Relaxed structures from a DFT study of Fe on Si's site in Si2N2O (Cmc21)

They can include metastable forms and reference structures, such as a clean host or a free molecule. Learned potentials proposed many of the starting structures, and made any amorphous part.

A periodic cell (FeN64O32Si63, net moment 4 μB), relaxed in HSE06:
160
Lattice="-4.4433 -8.2584 -9.7141 4.4433 8.2584 -9.7141 13.33 2.7528 0" pbc="T T T"
N 1.948 -0.679 -17.753
N 6.403 2.077 -17.755
N 11.378 2.079 -17.747
O 8.895 1.143 -17.238
O 13.331 3.899 -17.217
Si 1.576 0.828 -16.991
Si 7.323 0.83 -17
Si 10.466 0.828 -16.993
Si 11.755 3.586 -16.984
N 2.5 -2.077 -15.332
N 1.982 0.683 -15.326
N 6.957 0.684 -15.327
N 10.852 0.676 -15.32
N 2.501 3.433 -15.324
N 6.399 3.444 -15.33
N 11.376 3.436 -15.309
O 4.475 1.609 -14.862
O 8.883 4.373 -14.872
O 0.021 -1.133 -14.833
O 8.891 -1.148 -14.819
Si 1.592 -0.823 -14.577
Si 7.321 -0.826 -14.573
Si 10.463 -0.834 -14.57
Si 2.912 1.929 -14.582
Si 6.037 1.933 -14.581
Si 11.782 1.925 -14.571
Si 7.323 4.691 -14.584
Si 10.447 4.7 -14.575
N 2.493 -3.437 -12.902
N 6.398 -3.434 -12.901
N 1.989 -0.688 -12.912
N 6.944 -0.678 -12.901
N 10.813 -0.716 -12.889
N 11.435 1.974 -12.884
N 2.624 2.071 -12.895
N 6.4 2.079 -12.905
N 6.976 4.832 -12.903
N 10.737 4.9 -12.916
N 15.289 7.571 -12.892
O 13.476 3.999 -12.644
O -0.005 -4.364 -12.378
O 4.455 -1.618 -12.379
O 8.894 1.147 -12.371
O 4.476 3.96 -12.378
O 8.852 6.758 -12.326
Si 1.65 0.839 -12.193
Si 6.039 3.593 -12.15
Si -1.575 -4.697 -12.138
Si 1.57 -4.677 -12.143
Si 2.884 -1.936 -12.147
Si 6.027 -1.927 -12.143
Si 7.316 0.831 -12.145
Si 10.456 0.79 -12.125
Si 2.914 3.596 -12.141
Fe 11.838 3.6 -12.12
Si 7.298 6.351 -12.138
Si 10.419 6.375 -12.14
N -1.952 -4.84 -10.465
N 1.948 -4.823 -10.471
N 6.924 -4.827 -10.47
N 2.489 -2.07 -10.478
N 6.395 -2.075 -10.471
N 1.936 0.692 -10.497
N 6.935 0.679 -10.476
N 10.832 0.652 -10.453
N 2.509 3.441 -10.474
N 6.391 3.426 -10.475
N 6.899 6.18 -10.473
N 10.826 6.193 -10.465
N 11.389 8.942 -10.468
N 15.277 8.94 -10.466
N 11.323 3.401 -10.392
O -0.007 -1.134 -9.958
O 4.438 1.597 -9.95
O 8.859 4.379 -9.96
O 0.006 -6.656 -9.946
O 4.438 -3.889 -9.95
O 8.881 -1.158 -9.949
O 4.431 7.125 -9.943
O 13.333 7.104 -9.949
Si -1.569 -6.346 -9.709
Si 1.578 -6.332 -9.712
Si 2.865 -3.576 -9.715
Si 6.013 -3.579 -9.711
Si 10.452 -0.855 -9.7
Si 1.571 -0.818 -9.732
Si 7.309 -0.828 -9.717
Si 2.865 1.928 -9.723
Si 6.012 1.921 -9.717
Si 11.749 1.879 -9.682
Si 7.284 4.681 -9.716
Si 10.416 4.703 -9.7
Si 6.003 7.432 -9.708
Si 11.76 7.431 -9.713
Si 14.906 7.43 -9.714
Si 16.189 10.189 -9.706
N 1.948 -0.671 -8.059
N 6.93 -0.674 -8.05
N 2.479 2.076 -8.052
N -1.949 -6.19 -8.04
N 2.484 -3.425 -8.047
N 6.396 -3.431 -8.041
N 10.829 -0.693 -8.031
N 11.392 2.046 -8.013
N 6.394 2.074 -8.046
N 6.925 4.826 -8.043
N 10.826 4.823 -8.035
N 11.383 7.58 -8.04
N 15.284 7.581 -8.041
O 0 -4.364 -7.528
O 4.439 -1.605 -7.536
O 8.885 1.141 -7.527
O 4.44 3.888 -7.526
O 13.32 3.897 -7.531
O 8.887 6.647 -7.531
Si -1.57 -4.685 -7.281
Si 1.575 -4.674 -7.287
Si 2.866 -1.917 -7.295
Si 6.013 -1.919 -7.294
Si 1.565 0.83 -7.293
Si 7.31 0.828 -7.287
Si 10.45 0.812 -7.269
Si 2.867 3.578 -7.288
Si 6.013 3.578 -7.285
Si 11.75 3.573 -7.282
Si 7.312 6.332 -7.288
Si 10.46 6.339 -7.281
N 2.486 -2.062 -5.622
N 6.398 -2.06 -5.632
N 1.943 0.682 -5.621
N 6.94 0.683 -5.615
N 10.826 0.674 -5.6
N 2.495 3.427 -5.614
N 6.392 3.431 -5.615
N 11.373 3.432 -5.611
N 10.836 6.189 -5.611
O -0.011 -1.144 -5.115
O 8.886 -1.149 -5.083
O 4.444 1.604 -5.097
O 8.887 4.359 -5.094
Si 1.559 -0.825 -4.865
Si 7.311 -0.827 -4.854
Si 2.871 1.918 -4.859
Si 6.018 1.923 -4.857
Si 11.749 1.923 -4.856
Si 7.313 4.675 -4.86
Si 10.458 4.68 -4.855
Si 10.459 -0.837 -4.846
N 1.915 -0.685 -3.19
N 6.927 -0.661 -3.185
N 2.497 2.057 -3.185
N 6.396 2.078 -3.185
N 11.384 2.07 -3.182
O 8.893 1.145 -2.67
O 13.325 3.91 -2.654
Si 1.565 0.823 -2.427
Si 7.318 0.836 -2.428
Si 10.464 0.824 -2.426
Si 11.754 3.579 -2.425
N 1.952 0.673 -0.757

A periodic cell (FeN64O32Si63, charge -1, net moment 5 μB), relaxed in HSE06:
160
Lattice="-4.4433 -8.2584 -9.7141 4.4433 8.2584 -9.7141 13.33 2.7528 0" pbc="T T T"
N 1.937 -0.677 -17.751
N 6.407 2.078 -17.756
N 11.375 2.077 -17.759
O 8.897 1.134 -17.261
O 13.326 3.9 -17.218
Si 1.569 0.83 -16.985
Si 7.327 0.827 -17.006
Si 10.47 0.817 -17.008
Si 11.747 3.583 -16.987
N 10.853 0.656 -15.35
N 2.482 -2.069 -15.323
N 1.981 0.689 -15.323
N 6.974 0.693 -15.328
N 2.509 3.429 -15.322
N 11.351 3.434 -15.327
N 6.385 3.451 -15.328
O 0.005 -1.111 -14.857
O 4.488 1.597 -14.895
O 8.864 4.378 -14.949
O 8.889 -1.159 -14.821
Si 1.568 -0.811 -14.566
Si 7.324 -0.821 -14.57
Si 10.462 -0.836 -14.571
Si 2.93 1.923 -14.58
Si 6.042 1.935 -14.585
Si 11.751 1.918 -14.57
Si 7.322 4.696 -14.594
Si 10.421 4.703 -14.595
N 10.655 4.92 -12.954
N 2.484 -3.43 -12.898
N 6.393 -3.432 -12.9
N 1.978 -0.674 -12.904
N 6.936 -0.673 -12.902
N 10.799 -0.732 -12.889
N 11.399 1.961 -12.934
N 2.703 2.061 -12.889
N 6.4 2.085 -12.907
N 7.003 4.837 -12.906
N 15.302 7.561 -12.891
O 13.533 4.104 -12.529
O -0.008 -4.374 -12.38
O 4.449 -1.616 -12.381
O 8.892 1.129 -12.367
O 4.501 3.996 -12.357
O 8.842 6.816 -12.299
Si 1.666 0.87 -12.172
Si -1.583 -4.697 -12.14
Si 1.567 -4.676 -12.142
Si 2.873 -1.922 -12.145
Si 6.021 -1.923 -12.147
Si 7.321 0.834 -12.145
Si 10.476 0.806 -12.144
Si 2.941 3.591 -12.142
Si 6.061 3.603 -12.147
Fe 11.814 3.649 -12.138
Si 7.303 6.36 -12.134
Si 10.403 6.371 -12.145
N -1.952 -4.839 -10.465
N 1.947 -4.824 -10.47
N 6.921 -4.828 -10.477
N 2.496 -2.071 -10.475
N 6.397 -2.072 -10.476
N 1.987 0.676 -10.481
N 6.937 0.68 -10.477
N 10.845 0.668 -10.459
N 2.518 3.433 -10.477
N 6.424 3.43 -10.475
N 6.897 6.179 -10.47
N 10.829 6.193 -10.47
N 11.391 8.944 -10.469
N 15.283 8.934 -10.473
N 11.397 3.436 -10.304
O 4.439 -3.893 -9.952
O 4.43 7.129 -9.952
O 0.004 -6.655 -9.94
O 0.006 -1.164 -9.937
O 8.888 -1.153 -9.949
O 4.46 1.621 -9.936
O 8.883 4.4 -9.936
O 13.334 7.112 -9.947
Si -1.572 -6.342 -9.71
Si 1.579 -6.334 -9.712
Si 2.865 -3.574 -9.716
Si 6.013 -3.578 -9.718
Si 1.571 -0.82 -9.727
Si 7.318 -0.825 -9.722
Si 10.463 -0.831 -9.71
Si 2.882 1.923 -9.714
Si 6.034 1.931 -9.715
Si 11.759 1.921 -9.68
Si 7.314 4.689 -9.708
Si 10.465 4.683 -9.686
Si 6.003 7.432 -9.707
Si 11.755 7.424 -9.718
Si 14.91 7.42 -9.724
Si 16.188 10.187 -9.714
N 6.399 -3.428 -8.053
N 6.93 -0.668 -8.057
N 15.293 7.571 -8.055
N -1.953 -6.193 -8.04
N 2.483 -3.424 -8.047
N 1.947 -0.67 -8.05
N 10.829 -0.697 -8.032
N 11.409 2.035 -7.988
N 2.489 2.072 -8.045
N 6.412 2.081 -8.043
N 6.931 4.835 -8.036
N 10.807 4.836 -7.999
N 11.376 7.581 -8.041
O -0.002 -4.37 -7.534
O 4.437 -1.605 -7.546
O 8.893 1.134 -7.521
O 4.447 3.886 -7.523
O 13.32 3.91 -7.511
O 8.875 6.678 -7.509
Si -1.573 -4.687 -7.283
Si 1.572 -4.674 -7.288
Si 2.864 -1.914 -7.295
Si 6.014 -1.917 -7.305
Si 1.562 0.832 -7.29
Si 7.319 0.828 -7.286
Si 10.463 0.809 -7.266
Si 2.872 3.576 -7.286
Si 6.022 3.582 -7.283
Si 11.744 3.577 -7.284
Si 7.305 6.342 -7.277
Si 10.447 6.346 -7.271
N 2.479 -2.056 -5.623
N 6.397 -2.056 -5.65
N 1.945 0.681 -5.617
N 6.945 0.683 -5.615
N 10.822 0.667 -5.591
N 2.496 3.422 -5.614
N 6.394 3.434 -5.611
N 11.368 3.436 -5.605
N 10.825 6.204 -5.598
O 8.886 -1.155 -5.078
O -0.017 -1.141 -5.117
O 4.449 1.603 -5.094
O 8.88 4.371 -5.089
Si 1.552 -0.823 -4.864
Si 7.308 -0.835 -4.854
Si 2.874 1.916 -4.857
Si 6.023 1.923 -4.856
Si 11.743 1.924 -4.86
Si 7.305 4.686 -4.855
Si 10.454 4.686 -4.857
Si 10.46 -0.846 -4.842
N 1.9 -0.69 -3.187
N 6.92 -0.659 -3.189
N 2.502 2.048 -3.183
N 6.404 2.082 -3.186
N 11.383 2.068 -3.183
O 8.896 1.133 -2.672
O 13.322 3.914 -2.655
Si 1.563 0.822 -2.427
Si 7.318 0.83 -2.431
Si 10.468 0.814 -2.431
Si 11.751 3.579 -2.43
N 1.951 0.674 -0.757

A periodic cell (FeN64O32Si63, charge -2, net moment 4 μB), relaxed in HSE06:
160
Lattice="-4.4433 -8.2584 -9.7141 4.4433 8.2584 -9.7141 13.33 2.7528 0" pbc="T T T"
N 6.415 2.082 -17.756
N 11.376 2.077 -17.764
N 1.931 -0.68 -17.749
O 8.905 1.13 -17.271
O 13.325 3.9 -17.21
Si 1.568 0.828 -16.978
Si 7.336 0.826 -17.009
Si 10.478 0.813 -17.009
Si 11.743 3.58 -16.978
N 10.862 0.647 -15.359
N 2.474 -2.065 -15.318
N 1.997 0.691 -15.32
N 6.991 0.699 -15.328
N 2.517 3.423 -15.318
N 11.335 3.432 -15.329
N 6.382 3.46 -15.327
O 8.857 4.384 -15.017
O 0.002 -1.091 -14.879
O 4.507 1.592 -14.935
O 8.889 -1.164 -14.826
Si 1.557 -0.8 -14.559
Si 7.327 -0.819 -14.572
Si 10.464 -0.833 -14.567
Si 2.957 1.919 -14.577
Si 6.051 1.94 -14.59
Si 7.334 4.702 -14.603
Si 10.407 4.705 -14.585
Si 11.742 1.922 -14.548
N 10.558 4.93 -12.962
N 2.474 -3.423 -12.896
N 6.392 -3.432 -12.905
N 10.777 -0.754 -12.882
N 1.967 -0.66 -12.899
N 6.927 -0.671 -12.906
N 11.397 1.924 -12.94
N 2.806 2.048 -12.88
N 6.399 2.09 -12.91
N 7.031 4.843 -12.91
N 15.316 7.551 -12.89
O 13.625 4.273 -12.549
O -0.014 -4.384 -12.379
O 4.443 -1.619 -12.389
O 8.885 1.114 -12.356
O 4.525 4.037 -12.34
O 8.832 6.884 -12.261
Si 6.016 -1.922 -12.153
Si 1.681 0.91 -12.178
Fe 11.884 3.686 -12.166
Si -1.592 -4.702 -12.14
Si 1.564 -4.675 -12.142
Si 2.863 -1.911 -12.147
Si 7.32 0.834 -12.146
Si 10.484 0.812 -12.145
Si 2.972 3.589 -12.142
Si 6.081 3.614 -12.147
Si 7.313 6.37 -12.13
Si 10.385 6.357 -12.147
N -1.955 -4.845 -10.463
N 1.944 -4.82 -10.47
N 6.917 -4.829 -10.483
N 2.505 -2.066 -10.474
N 6.393 -2.073 -10.482
N 1.999 0.673 -10.481
N 6.929 0.676 -10.479
N 10.844 0.665 -10.453
N 2.53 3.432 -10.479
N 6.442 3.428 -10.474
N 6.89 6.173 -10.469
N 10.818 6.206 -10.464
N 15.287 8.931 -10.477
N 11.399 8.95 -10.469
N 11.45 3.447 -10.244
O 4.438 -3.897 -9.951
O 4.429 7.133 -9.955
O 0.007 -6.655 -9.934
O 0.016 -1.205 -9.92
O 8.886 -1.161 -9.946
O 4.467 1.629 -9.924
O 8.896 4.408 -9.937
O 13.336 7.118 -9.941
Si -1.571 -6.345 -9.708
Si 1.584 -6.333 -9.712
Si 2.863 -3.57 -9.718
Si 6.013 -3.579 -9.721
Si 1.568 -0.818 -9.73
Si 7.316 -0.827 -9.725
Si 10.463 -0.828 -9.711
Si 2.884 1.921 -9.713
Si 6.042 1.934 -9.714
Si 11.768 1.933 -9.687
Si 7.335 4.689 -9.706
Si 10.496 4.671 -9.702
Si 6.003 7.427 -9.705
Si 11.751 7.421 -9.721
Si 14.914 7.415 -9.729
Si 16.186 10.187 -9.716
N 6.404 -3.429 -8.061
N 1.951 -0.664 -8.05
N 6.926 -0.667 -8.063
N 15.301 7.569 -8.061
N -1.952 -6.2 -8.038
N 2.478 -3.42 -8.049
N 10.823 -0.71 -8.027
N 11.427 2.013 -7.972
N 2.49 2.073 -8.043
N 6.422 2.082 -8.042
N 6.938 4.835 -8.033
N 10.791 4.84 -7.99
N 11.375 7.584 -8.04
O 4.438 -1.607 -7.554
O -0.002 -4.377 -7.537
O 8.897 1.125 -7.518
O 4.452 3.882 -7.52
O 13.317 3.916 -7.499
O 8.87 6.695 -7.496
Si -1.575 -4.694 -7.282
Si 1.573 -4.672 -7.288
Si 2.864 -1.91 -7.297
Si 6.017 -1.92 -7.308
Si 1.558 0.834 -7.289
Si 7.324 0.823 -7.284
Si 10.471 0.802 -7.264
Si 2.875 3.576 -7.284
Si 6.029 3.583 -7.282
Si 11.735 3.573 -7.303
Si 7.303 6.345 -7.271
Si 10.443 6.347 -7.273
N 6.404 -2.057 -5.661
N 2.476 -2.05 -5.626
N 1.946 0.681 -5.615
N 6.948 0.68 -5.614
N 10.82 0.658 -5.586
N 2.498 3.42 -5.613
N 6.397 3.433 -5.61
N 11.361 3.435 -5.612
N 10.821 6.21 -5.597
O 8.888 -1.155 -5.075
O -0.021 -1.139 -5.121
O 4.452 1.603 -5.092
O 8.875 4.378 -5.083
Si 1.548 -0.822 -4.864
Si 2.875 1.915 -4.856
Si 6.029 1.92 -4.855
Si 11.737 1.925 -4.868
Si 7.3 4.692 -4.852
Si 10.454 4.688 -4.865
Si 10.462 -0.856 -4.838
Si 7.306 -0.845 -4.849
N 1.886 -0.697 -3.186
N 6.913 -0.661 -3.189
N 2.505 2.038 -3.181
N 6.411 2.084 -3.185
N 11.382 2.066 -3.188
O 8.9 1.122 -2.676
O 13.32 3.915 -2.651
Si 1.561 0.816 -2.427
Si 7.319 0.822 -2.433
Si 10.474 0.806 -2.435
Si 11.748 3.577 -2.436
N 1.953 0.669 -0.756

A periodic cell (FeN64O32Si63, net moment 4 μB), relaxed in DD-r2SCAN (31.1% exact exchange):
160
Lattice="-4.4162 -8.2106 -9.6588 4.4162 8.2106 -9.6588 13.2486 2.7369 0" pbc="T T T"
N 6.357 2.059 -17.652
N 11.313 2.06 -17.65
N 1.929 -0.676 -17.648
O 8.842 1.13 -17.167
O 13.245 3.877 -17.124
Si 1.559 0.825 -16.889
Si 7.284 0.826 -16.906
Si 10.402 0.812 -16.911
Si 11.678 3.561 -16.89
N 10.774 0.651 -15.257
N 2.481 -2.056 -15.237
N 1.959 0.686 -15.232
N 6.936 0.684 -15.238
N 2.5 3.411 -15.233
N 6.336 3.428 -15.239
N 11.293 3.414 -15.23
O 8.806 4.342 -14.864
O 0.007 -1.116 -14.773
O 4.458 1.578 -14.815
O 8.833 -1.163 -14.739
Si 1.561 -0.811 -14.488
Si 7.281 -0.821 -14.483
Si 10.395 -0.841 -14.492
Si 2.914 1.91 -14.5
Si 6.001 1.917 -14.503
Si 11.683 1.897 -14.498
Si 7.272 4.663 -14.511
Si 10.349 4.671 -14.519
N 11.343 1.943 -12.855
N 10.579 4.88 -12.875
N 2.472 -3.415 -12.825
N 6.343 -3.417 -12.819
N 1.951 -0.672 -12.829
N 6.898 -0.676 -12.823
N 10.729 -0.734 -12.816
N 2.684 2.049 -12.818
N 6.354 2.066 -12.833
N 6.966 4.803 -12.83
N 15.198 7.514 -12.812
O 13.45 4.097 -12.41
O -0.01 -4.344 -12.31
O 4.415 -1.602 -12.31
O 8.837 1.129 -12.294
O 4.471 3.973 -12.299
O 8.788 6.771 -12.223
Si -1.571 -4.677 -12.073
Si 1.555 -4.652 -12.073
Si 2.851 -1.915 -12.079
Si 5.977 -1.913 -12.072
Si 7.272 0.826 -12.076
Si 10.404 0.789 -12.091
Si 1.673 0.864 -12.1
Si 2.923 3.573 -12.073
Si 6.018 3.578 -12.084
Fe 11.755 3.625 -12.116
Si 7.254 6.32 -12.067
Si 10.337 6.34 -12.086
N -1.936 -4.806 -10.404
N 1.928 -4.798 -10.409
N 6.885 -4.799 -10.409
N 2.468 -2.064 -10.416
N 6.346 -2.06 -10.41
N 1.985 0.679 -10.421
N 6.902 0.677 -10.414
N 10.764 0.667 -10.399
N 2.514 3.417 -10.415
N 6.368 3.406 -10.418
N 6.865 6.143 -10.407
N 10.769 6.149 -10.409
N 11.322 8.888 -10.408
N 15.181 8.884 -10.406
N 11.248 3.384 -10.272
O 0.002 -6.622 -9.89
O 4.408 -3.871 -9.9
O 8.825 -1.15 -9.899
O 0.003 -1.068 -9.901
O 4.435 1.601 -9.881
O 8.815 4.334 -9.899
O 4.405 7.079 -9.894
O 13.256 7.054 -9.898
Si -1.562 -6.309 -9.654
Si 1.565 -6.3 -9.656
Si 2.845 -3.561 -9.66
Si 5.972 -3.561 -9.658
Si 1.588 -0.804 -9.67
Si 7.263 -0.824 -9.664
Si 2.875 1.918 -9.655
Si 5.995 1.913 -9.658
Si 7.24 4.654 -9.656
Si 5.965 7.389 -9.65
Si 11.698 7.389 -9.658
Si 14.823 7.376 -9.666
Si 16.091 10.126 -9.654
Si 10.382 -0.846 -9.649
Si 11.696 1.823 -9.583
Si 10.33 4.721 -9.597
N -1.938 -6.157 -7.993
N 2.471 -3.41 -7.999
N 6.35 -3.414 -8
N 1.929 -0.673 -8.002
N 6.893 -0.669 -8.006
N 10.759 -0.69 -7.986
N 2.478 2.058 -7.997
N 6.366 2.065 -7.995
N 6.894 4.798 -7.991
N 10.758 4.8 -7.962
N 11.317 7.532 -7.992
N 15.19 7.523 -8.003
N 11.339 2.018 -7.935
O -0.003 -4.338 -7.501
O 4.409 -1.593 -7.505
O 8.835 1.135 -7.485
O 4.418 3.866 -7.487
O 13.237 3.876 -7.494
O 8.831 6.609 -7.489
Si 2.849 -1.909 -7.25
Si 5.974 -1.907 -7.261
Si -1.561 -4.661 -7.241
Si 1.559 -4.649 -7.247
Si 1.557 0.825 -7.248
Si 7.27 0.822 -7.243
Si 10.383 0.796 -7.209
Si 11.682 3.549 -7.219
Si 2.855 3.555 -7.243
Si 5.98 3.558 -7.24
Si 7.263 6.301 -7.239
Si 10.393 6.317 -7.219
N 2.467 -2.046 -5.588
N 6.348 -2.045 -5.61
N 1.92 0.678 -5.583
N 6.909 0.679 -5.58
N 10.746 0.663 -5.552
N 2.489 3.401 -5.58
N 6.346 3.413 -5.577
N 11.302 3.413 -5.565
N 10.757 6.161 -5.563
O 8.832 -1.158 -5.056
O -0.02 -1.141 -5.095
O 4.42 1.583 -5.071
O 8.825 4.337 -5.068
Si 1.539 -0.823 -4.836
Si 7.266 -0.832 -4.829
Si 10.394 -0.848 -4.81
Si 2.857 1.899 -4.83
Si 5.982 1.908 -4.828
Si 11.672 1.905 -4.82
Si 7.26 4.653 -4.828
Si 10.384 4.654 -4.819
N 1.881 -0.691 -3.167
N 6.888 -0.664 -3.168
N 2.491 2.031 -3.164
N 6.354 2.063 -3.165
N 11.318 2.052 -3.157
O 8.839 1.128 -2.658
O 13.238 3.893 -2.644
Si 1.548 0.816 -2.413
Si 7.274 0.826 -2.418
Si 10.4 0.81 -2.411
Si 11.679 3.558 -2.41
N 1.932 0.671 -0.751

A periodic cell (FeN64O32Si63, charge -1, net moment 5 μB), relaxed in DD-r2SCAN (31.1% exact exchange):
160
Lattice="-4.4162 -8.2106 -9.6588 4.4162 8.2106 -9.6588 13.2486 2.7369 0" pbc="T T T"
N 6.363 2.062 -17.652
N 11.31 2.061 -17.654
N 1.918 -0.677 -17.646
O 8.843 1.127 -17.166
O 13.243 3.879 -17.12
Si 1.558 0.824 -16.887
Si 7.283 0.821 -16.908
Si 10.404 0.811 -16.91
Si 11.675 3.561 -16.888
N 10.779 0.651 -15.259
N 2.472 -2.057 -15.233
N 1.965 0.685 -15.232
N 6.938 0.689 -15.237
N 2.499 3.409 -15.231
N 6.34 3.432 -15.238
N 11.286 3.414 -15.235
O 8.808 4.349 -14.871
O 0.005 -1.108 -14.78
O 4.462 1.583 -14.815
O 8.833 -1.158 -14.74
Si 1.557 -0.808 -14.483
Si 7.279 -0.819 -14.486
Si 10.396 -0.835 -14.486
Si 2.916 1.909 -14.496
Si 6.005 1.921 -14.501
Si 11.68 1.903 -14.486
Si 7.277 4.667 -14.51
Si 10.353 4.674 -14.511
N 11.341 1.942 -12.857
N 10.575 4.889 -12.877
N 2.473 -3.413 -12.821
N 6.347 -3.415 -12.823
N 1.958 -0.673 -12.828
N 6.898 -0.673 -12.825
N 10.726 -0.733 -12.813
N 2.698 2.044 -12.812
N 6.356 2.069 -12.831
N 6.967 4.806 -12.83
N 15.203 7.512 -12.815
O 13.457 4.092 -12.463
O -0.01 -4.349 -12.312
O 4.42 -1.605 -12.313
O 8.838 1.124 -12.3
O 4.475 3.976 -12.288
O 8.785 6.783 -12.227
Si -1.574 -4.672 -12.07
Si 1.556 -4.65 -12.072
Si 2.854 -1.912 -12.075
Si 5.982 -1.912 -12.076
Si 7.278 0.828 -12.075
Si 10.412 0.801 -12.074
Si 1.658 0.866 -12.103
Si 2.926 3.569 -12.071
Si 6.024 3.582 -12.077
Fe 11.748 3.632 -12.07
Si 7.257 6.323 -12.063
Si 10.335 6.335 -12.074
N -1.936 -4.811 -10.402
N 1.928 -4.796 -10.408
N 6.882 -4.799 -10.414
N 2.484 -2.058 -10.412
N 6.351 -2.059 -10.413
N 1.968 0.673 -10.42
N 6.9 0.677 -10.414
N 10.773 0.663 -10.395
N 2.509 3.413 -10.415
N 6.379 3.41 -10.412
N 6.858 6.143 -10.407
N 10.758 6.156 -10.407
N 11.326 8.892 -10.407
N 15.183 8.882 -10.41
N 11.331 3.416 -10.24
O 0.004 -6.622 -9.885
O 4.41 -3.874 -9.897
O 0.004 -1.161 -9.883
O 8.833 -1.152 -9.894
O 4.433 1.606 -9.881
O 8.827 4.372 -9.881
O 4.402 7.084 -9.897
O 13.252 7.065 -9.892
Si -1.562 -6.309 -9.653
Si 1.568 -6.3 -9.656
Si 2.846 -3.556 -9.66
Si 5.974 -3.559 -9.661
Si 1.559 -0.817 -9.671
Si 7.273 -0.823 -9.665
Si 10.397 -0.83 -9.653
Si 2.865 1.91 -9.657
Si 5.996 1.917 -9.658
Si 7.269 4.659 -9.651
Si 11.684 7.378 -9.661
Si 14.818 7.374 -9.667
Si 16.088 10.126 -9.657
Si 11.686 1.907 -9.623
Si 10.398 4.653 -9.628
Si 5.963 7.386 -9.65
N -1.937 -6.161 -7.991
N 2.471 -3.408 -7.998
N 6.353 -3.412 -8.004
N 1.929 -0.669 -8.002
N 6.891 -0.668 -8.009
N 10.757 -0.697 -7.982
N 2.478 2.057 -7.996
N 6.367 2.065 -7.994
N 6.892 4.803 -7.987
N 11.31 7.533 -7.992
N 15.194 7.524 -8.006
N 11.343 2.019 -7.938
N 10.733 4.804 -7.949
O -0.003 -4.345 -7.494
O 4.409 -1.595 -7.505
O 8.838 1.128 -7.481
O 4.419 3.863 -7.482
O 13.237 3.888 -7.469
O 8.819 6.64 -7.468
Si 2.846 -1.904 -7.252
Si 5.975 -1.907 -7.262
Si -1.564 -4.661 -7.24
Si 1.561 -4.648 -7.246
Si 1.55 0.826 -7.247
Si 7.275 0.822 -7.243
Si 10.397 0.803 -7.223
Si 2.854 3.554 -7.243
Si 5.983 3.56 -7.24
Si 11.671 3.555 -7.24
Si 7.26 6.304 -7.234
Si 10.381 6.309 -7.228
N 2.467 -2.043 -5.588
N 6.352 -2.044 -5.615
N 1.927 0.677 -5.581
N 6.908 0.679 -5.58
N 10.749 0.663 -5.556
N 2.486 3.402 -5.579
N 6.348 3.414 -5.576
N 11.302 3.416 -5.57
N 10.752 6.168 -5.563
O 8.831 -1.153 -5.051
O -0.019 -1.139 -5.091
O 4.421 1.588 -5.067
O 8.824 4.341 -5.062
Si 1.54 -0.821 -4.835
Si 7.264 -0.833 -4.825
Si 10.395 -0.845 -4.813
Si 2.856 1.902 -4.828
Si 5.985 1.909 -4.827
Si 11.67 1.91 -4.83
Si 7.26 4.656 -4.826
Si 10.388 4.657 -4.828
N 1.879 -0.69 -3.166
N 6.881 -0.66 -3.168
N 2.491 2.032 -3.162
N 6.359 2.066 -3.164
N 11.318 2.052 -3.162
O 8.841 1.125 -2.659
O 13.239 3.892 -2.641
Si 1.55 0.816 -2.412
Si 7.274 0.824 -2.416
Si 10.403 0.808 -2.415
Si 11.678 3.558 -2.415
N 1.933 0.669 -0.749
